Relaxed structures from a DFT study of a vacancy of As in GaAs (F-43m)

They can include metastable forms, forms that only their symmetry keeps from distorting, and reference structures, such as a clean host or a free molecule. Many lattices were held, and may come from another functional. Learned potentials proposed many of the starting structures, and made any amorphous part.

A supercell with the defect (107 As and 108 Ga atoms, charge +1), relaxed in r2SCAN:
215
Lattice="0 0 -17.0037 17.0042 0 0 0 -17.0043 0" pbc="T T T"
Ga 2.785 -14.192 -16.99
Ga 8.503 -8.519 -16.998
Ga 5.696 -5.696 -16.981
Ga 11.329 -5.682 -16.999
Ga 14.14 -2.863 -16.975
Ga 8.524 -2.846 -16.991
Ga 3.069 -3.085 -16.753
As 1.36 -15.757 -15.759
As 7.084 -15.587 -15.586
As 12.755 -15.595 -15.594
As 4.231 -12.772 -15.595
As 9.922 -12.756 -15.589
As 15.594 -12.77 -15.599
As 1.414 -9.923 -15.587
As 7.077 -9.932 -15.587
As 12.759 -9.926 -15.588
As 4.251 -7.095 -15.583
As 9.916 -7.098 -15.583
As 15.583 -7.084 -15.584
As 1.374 -4.283 -15.555
As 7.096 -4.258 -15.58
As 12.725 -4.268 -15.57
As 4.277 -1.389 -15.563
As 9.924 -1.417 -15.583
As 15.61 -1.431 -15.648
Ga 0.005 -14.262 -14.261
Ga 2.783 -16.989 -14.191
Ga 5.656 -14.173 -14.172
Ga 11.342 -14.175 -14.174
Ga 2.825 -11.35 -14.172
Ga 8.502 -11.343 -14.171
Ga 14.178 -11.349 -14.174
Ga 5.67 -8.516 -14.162
Ga 11.34 -8.513 -14.166
Ga 17.002 -8.506 -14.174
Ga 8.51 -5.682 -14.155
Ga 14.162 -5.673 -14.165
Ga 11.329 -2.838 -14.156
Ga 16.975 -2.808 -14.161
Ga 8.506 -0.003 -14.171
Ga 14.195 -0.005 -14.206
Ga 2.849 -5.696 -14.142
Ga 5.696 -2.857 -14.142
As 4.232 -15.595 -12.772
As 9.921 -15.589 -12.756
As 15.594 -15.6 -12.77
As 1.402 -12.804 -12.804
As 7.08 -12.758 -12.757
As 12.755 -12.757 -12.757
As 4.243 -9.928 -12.753
As 9.918 -9.923 -12.753
As 15.588 -9.924 -12.756
As 15.583 -4.254 -12.754
As 1.415 -1.42 -12.753
As 12.77 -1.42 -12.77
As 1.41 -7.093 -12.745
As 7.082 -7.091 -12.747
As 12.753 -7.091 -12.747
As 4.251 -4.254 -12.743
As 9.916 -4.255 -12.74
As 7.091 -1.415 -12.745
Ga 0.001 -11.359 -11.359
Ga 2.825 -14.173 -11.349
Ga 8.502 -14.172 -11.342
Ga 14.178 -14.175 -11.349
Ga 5.667 -11.339 -11.337
Ga 11.338 -11.339 -11.338
Ga 2.834 -8.509 -11.329
Ga 8.504 -8.507 -11.331
Ga 14.174 -8.507 -11.331
Ga 5.669 -5.676 -11.322
Ga 11.34 -5.671 -11.325
Ga 17.002 -5.664 -11.332
Ga 2.828 -2.836 -11.33
Ga 8.503 -2.84 -11.319
Ga 14.17 -2.835 -11.335
Ga 5.652 -0.002 -11.345
Ga 11.349 -0.003 -11.348
Ga 17.001 -0.003 -11.337
As 1.414 -15.587 -9.923
As 7.077 -15.588 -9.931
As 12.758 -15.588 -9.927
As 4.243 -12.754 -9.927
As 9.917 -12.753 -9.923
As 15.588 -12.755 -9.925
As 1.407 -9.919 -9.919
As 7.082 -9.919 -9.919
As 12.752 -9.919 -9.919
As 4.243 -7.085 -9.91
As 9.918 -7.085 -9.915
As 15.588 -7.082 -9.914
As 1.414 -4.25 -9.915
As 7.077 -4.25 -9.906
As 12.759 -4.25 -9.912
As 4.246 -1.417 -9.919
As 9.93 -1.418 -9.919
As 15.586 -1.417 -9.919
Ga 8.502 -16.999 -8.516
Ga 5.668 -14.164 -8.513
Ga 11.34 -14.168 -8.512
Ga 17.001 -14.172 -8.507
Ga 2.833 -11.329 -8.509
Ga 8.504 -11.333 -8.505
Ga 14.173 -11.332 -8.506
Ga 0.001 -8.479 -8.479
Ga 5.667 -8.5 -8.499
Ga 11.338 -8.5 -8.499
Ga 2.825 -5.666 -8.488
Ga 8.502 -5.667 -8.495
Ga 14.178 -5.664 -8.489
Ga 5.652 -2.833 -8.492
Ga 11.349 -2.831 -8.489
Ga 17.002 -2.83 -8.5
Ga 2.827 0.001 -8.507
Ga 14.168 0 -8.503
As 4.25 -15.585 -7.093
As 9.916 -15.584 -7.097
As 15.582 -15.583 -7.087
As 1.409 -12.745 -7.094
As 7.081 -12.748 -7.09
As 12.752 -12.747 -7.092
As 4.243 -9.911 -7.084
As 9.917 -9.915 -7.085
As 15.588 -9.913 -7.083
As 7.081 -7.08 -7.08
As 12.755 -7.081 -7.082
As 4.231 -4.243 -7.066
As 9.922 -4.249 -7.082
As 15.594 -4.238 -7.068
As 1.414 -1.413 -7.084
As 7.088 -1.42 -7.09
As 12.768 -1.415 -7.07
As 1.402 -7.034 -7.035
Ga 5.689 -16.982 -5.689
Ga 11.33 -17.001 -5.681
Ga 8.509 -14.158 -5.68
Ga 14.16 -14.165 -5.673
Ga 2.847 -14.144 -5.694
Ga 5.668 -11.325 -5.674
Ga 11.34 -11.326 -5.671
Ga 17.001 -11.331 -5.666
Ga 2.825 -8.489 -5.666
Ga 8.502 -8.496 -5.666
Ga 14.177 -8.489 -5.663
Ga 5.656 -5.666 -5.665
Ga 11.342 -5.664 -5.663
Ga 8.506 -2.833 -5.666
Ga 16.973 -0.021 -5.678
Ga 0.004 -5.577 -5.576
Ga 2.785 -2.848 -5.646
Ga 14.193 -2.83 -5.634
As 1.373 -15.555 -4.283
As 7.095 -15.582 -4.256
As 12.725 -15.571 -4.268
As 15.582 -12.751 -4.256
As 4.25 -12.745 -4.254
As 9.916 -12.741 -4.254
As 1.414 -9.915 -4.251
As 12.758 -9.911 -4.25
As 7.084 -4.252 -4.252
As 4.267 -1.444 -4.265
As 9.923 -1.417 -4.255
As 7.077 -9.907 -4.25
As 4.232 -7.066 -4.243
As 9.921 -7.082 -4.249
As 15.594 -7.068 -4.238
As 12.755 -4.243 -4.243
As 15.608 -1.402 -4.196
As 1.359 -4.079 -4.081
Ga 3.031 -16.78 -3.058
Ga 14.142 -16.975 -2.863
Ga 5.689 -14.15 -2.856
Ga 8.523 -16.994 -2.844
Ga 11.33 -14.157 -2.837
Ga 16.973 -14.16 -2.812
Ga 2.827 -11.331 -2.835
Ga 8.502 -11.322 -2.839
Ga 14.168 -11.335 -2.834
Ga 5.652 -8.493 -2.832
Ga 11.349 -8.49 -2.831
Ga 17.001 -8.501 -2.831
Ga 8.506 -5.667 -2.831
Ga 2.783 -5.647 -2.85
Ga 14.195 -5.632 -2.829
Ga 5.71 -2.819 -2.819
Ga 11.34 -2.826 -2.826
Ga 0.07 -2.477 -2.487
As 4.267 -15.573 -1.39
As 9.923 -15.584 -1.417
As 15.608 -15.642 -1.432
As 1.414 -12.754 -1.421
As 12.768 -12.768 -1.419
As 7.088 -12.749 -1.414
As 4.246 -9.919 -1.417
As 9.93 -9.919 -1.416
As 15.586 -9.919 -1.417
As 1.415 -7.085 -1.414
As 7.091 -7.093 -1.419
As 12.77 -7.068 -1.414
As 4.277 -4.276 -1.445
As 9.924 -4.255 -1.417
As 15.61 -4.189 -1.404
As 7.122 -1.418 -1.416
As 12.76 -1.416 -1.418
Ga 0.07 -0.346 -0.356
Ga 8.506 -14.173 -0.001
Ga 14.193 -14.204 -0.005
Ga 5.652 -11.347 -0.001
Ga 11.349 -11.349 -0.003
Ga 17.002 -11.338 -0.004
Ga 2.828 -8.507 0.002
Ga 14.17 -8.503 0.001
Ga 16.975 -5.677 -0.026
Ga 5.71 -0.015 -0.015
Ga 11.34 -0.008 -0.008
